Relaxed point defects in Zn3BeO4 (I-42m)

Each is one defect in a periodic cell, named by the atoms that it adds and removes. Nearby atoms may have rearranged, and its site needn't be the most stable one. Unless it was free, the lattice is the bulk crystal's, which may come from another functional.

Li in place of one Zn atom (Be20LiO80Zn59, charge -1), relaxed in r2SCAN:
160
Lattice="8.7497 4.3749 -8.6165 4.3749 -8.7497 -8.6165 -4.3749 8.7497 -8.6165" pbc="T T T"
O 7.789 3.418 -22.508
Zn 6.564 2.198 -21.559
Zn 6.57 6.553 -21.568
O 7.784 0.965 -20.583
O 5.33 3.411 -20.581
O 7.79 5.333 -20.583
Zn 6.555 0.007 -19.388
Zn 4.363 2.181 -19.387
Zn 8.749 2.192 -19.395
Zn 6.558 4.374 -19.395
Zn 4.376 6.563 -19.39
Zn 6.561 8.748 -19.392
O 7.516 -1.223 -18.197
O 1.245 1.248 -18.176
O 5.602 1.233 -18.191
O 9.973 1.236 -18.199
O 3.162 3.166 -18.193
O 7.521 3.151 -18.196
O 5.608 5.606 -18.196
O 5.615 9.965 -18.197
Be 6.563 -2.185 -17.232
Be 10.944 -2.192 -17.216
Zn 4.365 0.003 -17.23
Zn 8.746 0.006 -17.237
Be 2.181 2.184 -17.249
Be 6.562 2.193 -17.232
Zn 4.379 4.381 -17.229
Be 6.566 6.565 -17.234
Zn 4.376 8.761 -17.236
O 7.521 -3.146 -16.27
O 11.879 -3.128 -16.29
O 5.605 -1.225 -16.27
O 9.962 -1.211 -16.274
O 3.162 1.242 -16.268
O 7.521 1.234 -16.271
O 1.237 3.162 -16.271
O 5.609 3.154 -16.268
O 3.15 5.61 -16.269
O 7.525 5.605 -16.27
O 5.607 7.524 -16.275
O 3.139 9.966 -16.272
Zn 10.972 -4.363 -15.13
Zn 4.367 -2.177 -15.077
Zn 8.76 -2.192 -15.077
Zn 2.153 -0.008 -15.13
Zn 6.564 0.003 -15.076
Zn -0.008 2.15 -15.131
Zn 4.38 2.188 -15.073
Zn 8.753 2.185 -15.072
Zn 2.191 4.372 -15.078
Zn 6.566 4.378 -15.071
Zn 4.379 6.571 -15.078
Zn 2.185 8.755 -15.079
Zn 4.383 10.979 -15.132
O 7.778 -5.341 -13.877
O 5.333 -3.411 -13.885
O 9.712 -3.431 -13.894
O 7.793 -0.959 -13.885
O 3.414 -0.939 -13.894
O 0.961 0.961 -13.891
O 5.348 0.97 -13.876
O 9.716 0.957 -13.886
O -0.944 3.407 -13.896
O 3.423 3.421 -13.88
O 7.795 3.417 -13.883
O 0.963 5.335 -13.884
O 5.338 5.343 -13.883
O 3.413 7.793 -13.885
O 0.952 9.708 -13.881
O 5.32 9.722 -13.896
Zn 2.181 -2.174 -12.952
Be 4.371 -4.371 -12.922
Be 8.749 -4.378 -12.928
Zn 6.563 -2.185 -12.925
Be 0 0.002 -12.936
Be 4.377 0.007 -12.928
Be 8.755 0.001 -12.921
Zn 2.186 2.181 -12.941
Zn 6.575 2.197 -12.897
Be 0.003 4.369 -12.931
Be 4.384 4.38 -12.918
Zn 2.188 6.565 -12.925
Zn 6.571 6.563 -12.908
Be -0.008 8.749 -12.919
Be 4.373 8.76 -12.931
O 5.317 -5.335 -11.956
O 3.408 -3.4 -11.974
O 7.789 -3.415 -11.965
O 0.961 -0.954 -11.967
O 5.337 -0.955 -11.965
O 9.718 -0.971 -11.973
O 3.421 0.968 -11.964
O 7.809 0.964 -11.955
O 0.966 3.414 -11.966
O 5.346 3.432 -11.954
O -0.956 5.329 -11.969
O 3.417 5.34 -11.965
O 7.791 5.339 -11.959
O 0.959 7.789 -11.965
O 5.332 7.8 -11.969
O -0.969 9.697 -11.954
Zn 2.191 -4.368 -10.776
Zn 6.555 -4.383 -10.773
Zn 4.375 -2.185 -10.774
Zn 2.193 0.004 -10.778
Zn 6.571 0.012 -10.773
Zn 0.002 2.186 -10.778
Zn 4.388 2.197 -10.771
Zn 2.195 4.373 -10.772
Zn -0.003 6.561 -10.77
Zn 4.379 6.567 -10.771
Zn 4.386 -6.595 -10.72
Zn 8.741 2.224 -10.719
Zn 6.603 4.369 -10.718
Zn -2.226 8.761 -10.718
O 3.136 -5.586 -9.581
O 5.603 -3.144 -9.58
O 3.143 -1.227 -9.58
O 7.523 -1.228 -9.58
O 1.229 1.227 -9.579
O 5.589 1.213 -9.577
O -1.222 3.143 -9.581
O 3.148 3.145 -9.575
O 7.506 3.131 -9.56
O 1.235 5.602 -9.58
O 5.59 5.613 -9.578
O -1.214 7.516 -9.578
Li 4.377 -8.746 -8.616
Zn 4.375 -4.384 -8.62
Be 2.185 -2.186 -8.618
Be 6.562 -2.186 -8.618
Zn 0 0.002 -8.617
Zn 4.372 -0.003 -8.614
Be 2.189 2.186 -8.616
Be 6.57 2.196 -8.633
Zn 0.005 4.373 -8.62
Zn 4.386 4.376 -8.615
Be -2.193 6.572 -8.599
O 3.144 -3.146 -7.659
O 1.226 -1.227 -7.654
O 5.6 -1.232 -7.653
O 3.142 1.224 -7.652
O 1.23 3.145 -7.654
O 5.589 3.137 -7.653
O -1.21 5.591 -7.657
O -3.129 7.508 -7.673
Zn 2.196 -4.385 -6.462
Zn 4.372 -2.192 -6.461
Zn 2.185 0 -6.456
Zn -0.001 2.194 -6.456
Zn 4.372 2.192 -6.458
Zn -2.195 4.389 -6.463
Zn 2.188 4.376 -6.46
O 3.413 -0.964 -5.267
O 0.957 0.962 -5.267
O -0.964 3.422 -5.27
Zn 2.179 -2.184 -4.291
Be 0.001 0.002 -4.297
Zn 2.177 2.182 -4.283
O 0.959 -0.959 -3.341

Ag in place of one Zn atom (AgBe10O40Zn29, charge -1), relaxed in r2SCAN:
80
Lattice="-4.3749 0 8.6165 -8.7497 4.3749 0 -6.5623 -6.5623 -4.3083" pbc="T T T"
O -9.789 -3.329 -3.363
O -7.981 -5.153 -3.204
Zn -6.557 -4.373 -2.173
Zn -13.124 -2.185 -2.178
Zn -8.751 -2.196 -2.153
Zn -10.922 -4.374 -2.15
Zn -10.925 0.007 -2.147
O -11.881 -3.139 -0.953
O -14.374 -1.253 -0.98
O -9.97 -1.222 -0.955
O -5.59 -1.246 -0.97
O -9.977 -5.602 -0.94
O -7.518 -3.132 -0.949
O -11.975 1.136 -0.941
O -7.486 1.198 -0.948
Zn -8.744 -4.375 0.005
Be -15.327 -2.201 -0.014
Be -10.93 -2.184 0.002
Be -6.557 -2.185 0.001
Zn -13.18 -0.055 0.022
Zn -8.732 -0.009 0.005
Zn -4.321 -0.045 -0.03
Be -10.984 2.111 -0.026
Be -6.494 2.122 0.031
O -14.362 -3.16 0.945
O -9.968 -3.127 0.958
O -5.611 -3.15 0.967
O -3.141 -1.275 0.963
O -16.256 -1.236 0.951
O -11.906 -1.245 0.972
O -7.506 -1.223 0.969
O -5.508 1.148 0.953
O -9.987 1.196 0.95
O -7.337 2.954 1.1
Zn -13.151 -2.2 2.148
Zn -2.193 -0.013 2.138
Zn -8.762 2.183 2.131
Zn -10.947 -4.369 2.161
Zn -17.508 -2.192 2.17
Zn -8.735 -2.194 2.16
Zn -4.39 -2.195 2.161
Zn -15.341 0.014 2.16
Zn -10.945 -0.011 2.154
Zn -6.546 0.009 2.159
O -9.524 -5.137 3.195
O -16.538 -3.436 3.341
O -9.713 -0.964 3.344
O -14.089 -0.948 3.328
O -12.167 0.952 3.347
O -9.724 3.396 3.341
O -12.187 -3.406 3.35
O -7.706 -3.321 3.38
O -5.312 -0.947 3.356
O -7.794 0.943 3.35
Ag -10.932 -6.556 4.305
Be -13.186 -4.316 4.337
Be -8.702 -4.304 4.282
Zn -10.943 -2.194 4.296
Zn -15.361 -2.143 4.277
Be -13.127 -0.007 4.307
Be -8.749 -0.006 4.307
Be -4.365 0.011 4.317
Zn -10.952 2.187 4.309
Zn -6.564 2.191 4.278
Zn -6.508 -2.14 4.373
O -9.705 -3.399 5.256
O -12.161 -0.968 5.264
O -16.547 -0.923 5.267
O -7.8 -0.941 5.282
O -14.057 0.943 5.278
O -9.721 0.956 5.257
O -5.335 0.971 5.265
O -12.168 3.41 5.281
Zn -8.725 -2.199 6.458
Zn -10.924 -0.021 6.457
Zn -6.536 0.018 6.485
Zn -13.096 2.178 6.504
Zn -8.754 2.174 6.45
O -5.784 -1.422 7.514
O -7.522 1.246 7.652

Ag in place of one Zn atom (AgBe10O40Zn29, charge +1), relaxed in r2SCAN:
80
Lattice="-4.3749 0 8.6165 -8.7497 4.3749 0 -6.5623 -6.5623 -4.3083" pbc="T T T"
O -7.862 -5.271 -3.366
O -9.732 -3.394 -3.355
Zn -10.933 -4.371 -2.152
Zn -6.576 -4.381 -2.182
Zn -13.131 -2.193 -2.172
Zn -8.755 -2.182 -2.159
Zn -10.937 -0.005 -2.133
O -9.968 -5.594 -0.955
O -11.901 -3.145 -0.965
O -7.515 -3.144 -0.981
O -14.371 -1.24 -0.994
O -9.972 -1.227 -0.957
O -5.606 -1.218 -0.961
O -7.522 1.222 -0.971
O -11.937 1.191 -0.944
Zn -13.125 -4.364 0.002
Zn -8.738 -4.354 -0.015
Be -15.319 -2.189 -0.023
Be -10.938 -2.173 -0.004
Be -6.56 -2.18 -0.007
Zn -13.167 -0.033 0.01
Zn -8.752 0.001 0.005
Zn -4.373 -0.004 -0.002
Be -6.531 2.157 -0.024
Be -11.012 2.117 0.052
O -14.36 -3.137 0.947
O -16.266 -1.212 0.949
O -9.962 -3.127 0.958
O -5.61 -3.144 0.956
O -11.903 -1.227 0.958
O -7.516 -1.219 0.957
O -3.163 -1.237 0.977
O -9.991 1.213 0.977
O -5.586 1.222 0.961
O -7.467 3.086 0.953
Zn -10.934 -4.317 2.14
Zn -17.459 -2.184 2.131
Zn -13.146 -2.17 2.146
Zn -2.19 0.007 2.135
Zn -8.757 2.194 2.141
Zn -8.733 -2.163 2.158
Zn -4.403 -2.186 2.166
Zn -15.314 0.015 2.154
Zn -10.956 -0.008 2.171
Zn -6.56 0.009 2.153
O -9.573 -5.195 3.316
O -16.54 -3.409 3.336
O -12.174 -3.402 3.331
O -9.712 -0.958 3.349
O -14.098 -0.95 3.346
O -7.789 0.975 3.343
O -9.722 3.42 3.33
O -7.758 -3.371 3.361
O -5.33 -0.933 3.36
O -12.182 0.967 3.353
Be -13.169 -4.333 4.278
Zn -15.326 -2.167 4.306
Zn -10.945 -2.181 4.305
Zn -6.545 -2.15 4.323
Be -13.132 -0.001 4.306
Be -8.763 0.012 4.301
Be -4.37 0.016 4.318
Zn -10.95 2.197 4.292
Be -8.686 -4.298 4.354
O -9.71 -3.4 5.277
O -12.174 -0.959 5.261
O -7.806 -0.955 5.273
O -16.539 -0.944 5.286
O -14.101 0.959 5.272
O -9.723 0.969 5.254
O -5.326 0.969 5.301
O -12.175 3.428 5.3
Zn -10.938 -0.008 6.446
Zn -13.122 2.146 6.45
Zn -8.76 2.193 6.437
Zn -8.758 -2.186 6.482
Zn -6.604 0.013 6.45
O -5.744 -1.362 7.628
O -7.538 1.236 7.64
Ag -4.382 0.006 8.309

Ag in place of one Zn atom (AgBe10O40Zn29, atomic moments summing to 0.9 μB), relaxed in r2SCAN:
80
Lattice="-4.3749 0 8.6165 -8.7497 4.3749 0 -6.5623 -6.5623 -4.3083" pbc="T T T"
O -9.764 -3.365 -3.365
O -7.935 -5.211 -3.292
Zn -10.925 -4.379 -2.155
Zn -6.571 -4.365 -2.168
Zn -13.112 -2.203 -2.169
Zn -8.756 -2.19 -2.159
Zn -10.927 -0.008 -2.143
O -11.889 -3.156 -0.957
O -7.526 -3.144 -0.962
O -14.373 -1.253 -1
O -9.971 -1.234 -0.952
O -5.599 -1.242 -0.969
O -7.497 1.201 -0.965
O -9.974 -5.603 -0.947
O -11.948 1.161 -0.946
Zn -8.746 -4.373 0.005
Be -15.322 -2.202 -0.025
Be -10.933 -2.192 0.002
Be -6.561 -2.191 -0.003
Zn -13.167 -0.048 0.009
Zn -8.734 -0.012 0.003
Zn -4.342 -0.037 -0.027
Be -10.987 2.109 0.011
Be -6.494 2.119 -0.01
Ag -8.75 4.369 0.013
O -14.358 -3.156 0.935
O -16.262 -1.235 0.947
O -5.536 1.173 0.95
O -5.61 -3.157 0.957
O -9.972 -3.144 0.967
O -3.148 -1.263 0.965
O -11.906 -1.245 0.96
O -7.509 -1.231 0.966
O -9.981 1.196 0.966
O -7.386 2.999 1.013
Zn -13.15 -2.19 2.141
Zn -2.209 -0.012 2.147
Zn -8.747 2.162 2.146
Zn -10.941 -4.368 2.163
Zn -17.485 -2.19 2.156
Zn -8.737 -2.19 2.159
Zn -4.392 -2.202 2.157
Zn -15.329 0.007 2.154
Zn -10.952 -0.02 2.159
Zn -6.542 -0.001 2.154
O -9.577 -5.207 3.283
O -16.53 -3.434 3.33
O -12.186 -3.41 3.336
O -14.092 -0.952 3.335
O -9.711 -0.969 3.345
O -7.781 0.945 3.348
O -12.172 0.952 3.347
O -9.717 3.401 3.322
O -7.738 -3.361 3.369
O -5.314 -0.952 3.354
Be -13.189 -4.323 4.296
Be -8.702 -4.316 4.314
Zn -15.345 -2.157 4.284
Zn -10.948 -2.193 4.296
Zn -6.526 -2.155 4.339
Be -13.13 -0.006 4.307
Be -8.75 -0.01 4.302
Be -4.364 0.001 4.319
Zn -10.95 2.188 4.299
Zn -6.552 2.176 4.305
O -9.719 0.954 5.246
O -9.712 -3.407 5.264
O -12.168 -0.969 5.261
O -7.799 -0.96 5.277
O -16.545 -0.943 5.277
O -14.075 0.951 5.279
O -5.326 0.954 5.286
O -12.163 3.412 5.289
Zn -10.926 -0.02 6.445
Zn -8.753 2.173 6.43
Zn -8.74 -2.2 6.467
Zn -6.561 -0.008 6.468
Zn -13.105 2.17 6.482
O -5.73 -1.373 7.598
O -7.527 1.232 7.636

Cu in place of one Zn atom (Be10CuO40Zn29, charge -1), relaxed in r2SCAN:
80
Lattice="-4.3749 0 8.6165 -8.7497 4.3749 0 -6.5623 -6.5623 -4.3083" pbc="T T T"
O -7.834 -5.287 -3.351
O -9.726 -3.389 -3.354
Zn -10.927 -4.374 -2.157
Zn -6.569 -4.415 -2.204
Zn -13.164 -2.193 -2.206
Zn -8.733 -2.204 -2.15
Zn -10.913 0 -2.144
O -9.964 -5.615 -0.982
O -7.509 -3.165 -0.96
O -11.897 -3.133 -0.978
O -14.362 -1.24 -0.966
O -9.962 -1.239 -0.955
O -5.592 -1.242 -0.956
O -7.497 1.194 -0.961
O -11.921 1.183 -0.948
Zn -8.749 -4.396 -0.003
Be -15.322 -2.195 -0.007
Be -10.936 -2.198 -0.004
Be -6.557 -2.205 -0.002
Zn -13.145 -0.028 -0.003
Zn -8.736 -0.009 0.004
Zn -4.346 -0.017 0
Be -10.955 2.146 0.008
Be -6.548 2.171 0.01
O -14.354 -3.151 0.953
O -9.98 -3.161 0.962
O -5.605 -3.164 0.967
O -3.151 -1.26 0.971
O -16.276 -1.246 0.972
O -11.895 -1.239 0.963
O -7.516 -1.245 0.965
O -9.984 1.192 0.967
O -5.57 1.198 0.96
O -7.468 3.089 0.962
Zn -6.565 0.004 2.149
Zn -2.14 0.004 2.098
Zn -8.745 2.217 2.1
Zn -10.946 -4.407 2.182
Zn -17.535 -2.204 2.186
Zn -13.136 -2.185 2.151
Zn -8.747 -2.211 2.157
Zn -4.38 -2.202 2.157
Zn -15.331 -0.003 2.162
Zn -10.932 -0.019 2.165
O -9.612 -5.237 3.324
O -16.526 -3.434 3.339
O -12.176 -3.401 3.339
O -14.089 -0.955 3.35
O -5.326 -0.955 3.334
O -12.163 0.946 3.349
O -7.8 0.961 3.333
O -9.707 3.406 3.338
O -7.742 -3.37 3.374
O -9.698 -0.974 3.353
Be -13.129 -4.369 4.314
Be -8.716 -4.34 4.32
Zn -15.333 -2.184 4.308
Zn -10.933 -2.205 4.304
Zn -6.528 -2.154 4.345
Be -13.123 -0.003 4.317
Be -8.737 0.001 4.306
Be -4.363 0.004 4.285
Zn -10.934 2.191 4.29
Zn -6.567 2.198 4.277
O -5.329 0.972 5.231
O -12.163 3.409 5.244
O -9.692 -3.397 5.281
O -12.157 -0.971 5.266
O -16.522 -0.94 5.282
O -7.773 -0.933 5.29
O -14.058 0.965 5.285
O -9.713 0.954 5.256
Zn -8.747 2.175 6.449
Zn -8.723 -2.185 6.469
Zn -10.922 -0.019 6.456
Zn -6.5 0.022 6.499
Zn -13.093 2.212 6.504
O -5.684 -1.326 7.635
O -7.528 1.234 7.649
Cu -4.358 -0.01 8.29

Cu in place of one Zn atom (Be10CuO40Zn29, charge +1, atomic moments summing to 1.9 μB), loosely relaxed in r2SCAN:
80
Lattice="-4.3749 0 8.6165 -8.7497 4.3749 0 -6.5623 -6.5623 -4.3083" pbc="T T T"
O -7.743 -5.291 -3.359
O -9.692 -3.416 -3.339
Zn -10.951 -4.369 -2.164
Cu -6.557 -4.399 -2.152
Zn -13.138 -2.18 -2.148
Zn -8.729 -2.197 -2.149
Zn -10.922 -0.008 -2.15
O -9.978 -5.601 -0.983
O -7.476 -3.21 -0.97
O -11.914 -3.139 -0.968
O -9.957 -1.246 -0.967
O -5.601 -1.245 -0.967
O -11.891 1.232 -0.971
O -7.518 1.231 -0.96
O -14.368 -1.171 -0.944
Zn -8.77 -4.401 0.01
Be -15.334 -2.182 0.02
Be -10.936 -2.191 -0.01
Be -6.53 -2.196 0.019
Zn -13.093 0.031 0.031
Zn -8.745 0.003 -0.002
Zn -4.379 0.005 -0.011
Be -10.926 2.193 -0.004
Be -6.559 2.185 0.002
O -9.974 -3.158 0.945
O -14.354 -3.138 0.944
O -7.528 -1.258 0.942
O -5.588 -3.147 0.982
O -16.276 -1.219 0.97
O -11.89 -1.229 0.952
O -3.131 -1.207 0.957
O -9.976 1.226 0.957
O -5.607 1.219 0.96
O -7.519 3.152 0.972
Zn -10.946 -4.384 2.137
Zn -13.133 -2.176 2.143
Zn -6.572 -0.015 2.142
Zn -2.174 0.018 2.14
Zn -17.495 -2.205 2.158
Zn -8.756 -2.198 2.153
Zn -4.354 -2.173 2.166
Zn -15.312 0.002 2.172
Zn -10.934 0.002 2.153
Zn -8.75 2.181 2.157
O -9.717 -5.342 3.339
O -12.163 -3.408 3.329
O -9.715 -0.975 3.349
O -5.34 -0.962 3.343
O -7.798 0.942 3.34
O -9.703 3.438 3.335
O -16.529 -3.415 3.357
O -7.81 -3.418 3.366
O -14.083 -0.961 3.355
O -12.156 0.956 3.351
Be -8.755 -4.406 4.294
Be -13.126 -4.347 4.281
Zn -15.309 -2.185 4.32
Zn -10.96 -2.176 4.287
Zn -6.556 -2.192 4.31
Be -13.122 0.001 4.314
Be -8.755 -0.008 4.307
Be -4.378 -0.005 4.298
Zn -10.929 2.192 4.302
Zn -6.574 2.175 4.297
O -9.767 -3.455 5.277
O -16.553 -0.958 5.283
O -12.16 -0.966 5.281
O -7.807 -0.984 5.274
O -14.081 0.958 5.273
O -9.703 0.963 5.267
O -5.341 0.955 5.255
O -12.16 3.419 5.259
Zn -6.568 -0.008 6.449
Zn -8.761 -2.205 6.459
Zn -10.932 0.007 6.463
Zn -13.116 2.189 6.456
Zn -8.744 2.191 6.461
O -5.598 -1.219 7.652
O -7.508 1.228 7.656
Zn -13.107 4.351 8.596

Cu in place of one Zn atom (Be10CuO40Zn29, atomic moments summing to 1 μB), relaxed in r2SCAN:
80
Lattice="-4.3749 0 8.6165 -8.7497 4.3749 0 -6.5623 -6.5623 -4.3083" pbc="T T T"
O -7.8 -5.329 -3.418
O -9.706 -3.414 -3.363
Zn -10.925 -4.376 -2.164
Zn -6.572 -4.397 -2.194
Zn -13.127 -2.201 -2.182
Zn -8.74 -2.194 -2.163
Zn -10.919 -0.01 -2.148
O -9.965 -5.613 -0.98
O -11.894 -3.151 -0.975
O -7.515 -3.167 -0.98
O -14.355 -1.237 -0.988
O -9.963 -1.242 -0.959
O -5.597 -1.235 -0.971
O -11.893 1.218 -0.967
O -7.506 1.21 -0.976
Zn -13.11 -4.381 -0.001
Zn -8.747 -4.385 -0.008
Be -15.314 -2.192 -0.021
Be -10.932 -2.195 -0.005
Be -6.556 -2.2 -0.016
Zn -13.128 -0.011 -0.018
Zn -8.735 -0.009 -0.002
Zn -4.366 -0.001 -0.019
Be -10.942 2.168 0.007
Be -6.539 2.168 -0.027
Cu -8.746 4.365 -0.003
O -5.599 -3.158 0.948
O -14.347 -3.144 0.938
O -11.892 -1.23 0.949
O -7.498 3.13 0.899
O -9.979 -3.167 0.964
O -16.274 -1.239 0.958
O -7.514 -1.245 0.954
O -3.152 -1.238 0.951
O -9.974 1.21 0.958
O -5.589 1.22 0.953
Zn -13.128 -2.179 2.139
Zn -8.745 -2.2 2.149
Zn -4.38 -2.192 2.142
Zn -15.31 -0.004 2.145
Zn -6.557 -0.008 2.142
Zn -2.176 0.004 2.109
Zn -8.737 2.192 2.116
Zn -10.924 -4.396 2.181
Zn -17.502 -2.185 2.175
Zn -10.937 -0.006 2.154
O -16.521 -3.426 3.33
O -12.169 -3.407 3.327
O -7.779 -3.417 3.348
O -14.083 -0.956 3.341
O -9.701 -0.968 3.34
O -5.329 -0.961 3.342
O -12.165 0.96 3.34
O -7.783 0.968 3.328
O -9.704 3.417 3.314
O -9.689 -5.331 3.396
Be -13.136 -4.366 4.275
Be -8.73 -4.367 4.323
Zn -15.309 -2.189 4.299
Zn -10.936 -2.194 4.298
Zn -6.551 -2.191 4.308
Be -13.119 0.001 4.304
Be -8.741 0.003 4.292
Be -4.364 -0.004 4.299
Zn -10.939 2.2 4.286
O -9.713 0.958 5.241
O -9.703 -3.413 5.268
O -16.524 -0.96 5.275
O -12.161 -0.966 5.258
O -7.777 -0.955 5.265
O -14.073 0.963 5.275
O -5.317 0.954 5.272
O -12.16 3.418 5.275
Zn -10.927 -0.01 6.443
Zn -8.747 2.181 6.426
Zn -8.738 -2.189 6.455
Zn -6.54 -0.014 6.471
Zn -13.116 2.191 6.478
O -7.525 1.23 7.626
O -5.606 -1.247 7.693

N in place of one O atom (Be10NO39Zn30, charge +1, atomic moments summing to 1.7 μB), loosely relaxed in r2SCAN:
80
Lattice="-4.3749 0 8.6165 -8.7497 4.3749 0 -6.5623 -6.5623 -4.3083" pbc="T T T"
O -7.768 -5.332 -3.32
O -9.707 -3.415 -3.338
Zn -10.947 -4.372 -2.159
Zn -6.532 -4.355 -2.178
Zn -13.11 -2.166 -2.189
Zn -8.739 -2.191 -2.154
Zn -10.911 0.009 -2.165
O -9.99 -5.594 -0.969
O -7.501 -3.184 -0.969
O -11.938 -3.125 -0.974
O -9.971 -1.232 -0.968
O -5.596 -1.232 -0.965
O -11.882 1.238 -0.973
O -7.517 1.237 -0.954
N -14.357 -1.237 -0.925
Zn -8.768 -4.385 0.007
Be -10.938 -2.18 -0.018
Be -6.552 -2.189 -0.015
Zn -13.09 0.04 -0.016
Zn -8.738 -0.003 -0.003
Zn -4.376 -0.004 0.014
Be -10.922 2.195 -0.005
Be -6.555 2.191 0.004
Be -15.348 -2.244 0.067
O -5.588 -3.172 0.935
O -9.998 -3.144 0.946
O -7.518 -1.254 0.947
O -11.924 -1.219 0.93
O -14.357 -3.176 0.985
O -16.284 -1.227 0.977
O -3.14 -1.233 0.961
O -9.974 1.222 0.952
O -5.608 1.229 0.964
O -7.523 3.169 0.978
Zn -10.947 -4.383 2.143
Zn -8.759 -2.194 2.145
Zn -4.368 -2.19 2.15
Zn -10.937 0.006 2.144
Zn -6.573 -0.011 2.142
Zn -17.513 -2.198 2.169
Zn -13.124 -2.197 2.162
Zn -15.31 -0.002 2.163
Zn -2.198 -0.003 2.159
Zn -8.759 2.181 2.151
O -9.711 -5.326 3.344
O -12.161 -3.42 3.35
O -7.785 -3.409 3.333
O -14.078 -0.961 3.344
O -9.718 -0.961 3.33
O -5.334 -0.967 3.328
O -12.164 0.952 3.336
O -7.799 0.954 3.331
O -16.536 -3.412 3.358
O -9.715 3.408 3.351
Be -13.118 -4.372 4.318
Be -8.743 -4.363 4.287
Zn -15.298 -2.188 4.304
Zn -10.942 -2.18 4.299
Zn -6.561 -2.183 4.305
Be -13.122 -0.001 4.308
Be -8.753 -0.002 4.296
Be -4.382 -0.002 4.298
Zn -10.951 2.174 4.319
Zn -6.58 2.164 4.305
O -9.701 -3.406 5.256
O -12.162 -0.961 5.273
O -7.787 -0.952 5.257
O -16.532 -0.947 5.264
O -14.075 0.969 5.26
O -9.71 0.958 5.264
O -5.34 0.957 5.256
O -12.162 3.419 5.26
Zn -8.739 -2.171 6.445
Zn -10.938 0.001 6.464
Zn -6.561 -0.002 6.461
Zn -13.119 2.192 6.459
Zn -8.756 2.153 6.491
O -5.593 -1.222 7.653
O -7.509 1.217 7.678
Zn -4.379 0.005 8.598

N in place of one O atom (Be10NO39Zn30, charge +3), loosely relaxed in r2SCAN:
80
Lattice="-4.3749 0 8.6165 -8.7497 4.3749 0 -6.5623 -6.5623 -4.3083" pbc="T T T"
O -7.786 -5.318 -3.379
O -9.719 -3.43 -3.319
Zn -6.573 -4.341 -2.236
Zn -13.099 -2.201 -2.247
Zn -10.903 -0.012 -2.178
Zn -10.968 -4.369 -2.131
Zn -8.735 -2.215 -2.146
O -15.755 -2.628 -1.228
N -14.788 -1.662 -1.196
O -9.949 -5.608 -0.953
O -7.478 -3.217 -0.964
O -11.974 -3.111 -0.971
O -9.98 -1.253 -0.978
O -7.523 1.212 -0.962
O -11.848 1.258 -1.012
O -5.581 -1.26 -0.943
Zn -8.754 -4.369 0.039
Be -10.95 -2.18 -0.017
Be -6.542 -2.211 0.008
Zn -8.74 -0.052 -0.025
Zn -4.403 -0.005 0.011
Be -10.907 2.212 -0.017
Be -6.546 2.168 -0.02
Zn -12.907 0.221 0.186
Be -15.27 -2.142 0.357
O -10.002 -3.139 0.939
O -11.927 -1.225 0.944
O -9.987 1.21 0.945
O -7.518 3.158 0.902
O -5.593 -3.187 0.963
O -7.517 -1.265 0.954
O -3.146 -1.26 0.978
O -5.617 1.22 0.985
O -14.343 -3.169 1.054
O -16.29 -1.208 1.057
Zn -2.315 0.107 2.015
Zn -8.653 2.071 1.998
Zn -10.945 -4.367 2.146
Zn -17.534 -2.205 2.217
Zn -13.091 -2.179 2.216
Zn -8.762 -2.202 2.15
Zn -4.403 -2.164 2.196
Zn -15.309 0.041 2.237
Zn -10.898 -0.023 2.169
Zn -6.585 -0.022 2.16
O -9.711 -5.305 3.349
O -12.206 0.896 3.303
O -7.82 1.011 3.349
O -16.537 -3.43 3.357
O -12.15 -3.413 3.366
O -7.8 -3.384 3.375
O -14.107 -0.985 3.375
O -9.699 -0.962 3.355
O -5.343 -0.943 3.358
Zn -10.941 -6.534 4.262
Be -13.133 -4.358 4.296
Be -8.749 -4.359 4.291
Zn -15.31 -2.219 4.313
Zn -10.929 -2.175 4.304
Zn -6.57 -2.164 4.333
Be -13.158 -0.044 4.318
Be -8.756 0.011 4.305
Be -4.378 0.003 4.31
Zn -6.563 2.179 4.348
Zn -11.177 1.953 4.519
O -9.701 -3.418 5.292
O -16.55 -0.955 5.276
O -12.156 -0.969 5.289
O -7.794 -0.92 5.264
O -14.07 0.97 5.259
O -9.728 0.977 5.266
O -5.323 0.961 5.265
O -12.147 3.405 5.263
Zn -8.73 -2.157 6.44
Zn -10.934 -0.05 6.51
Zn -6.561 0.014 6.463
Zn -8.754 2.137 6.523
Zn -13.161 2.177 6.503
O -5.6 -1.204 7.663
O -7.521 1.204 7.692
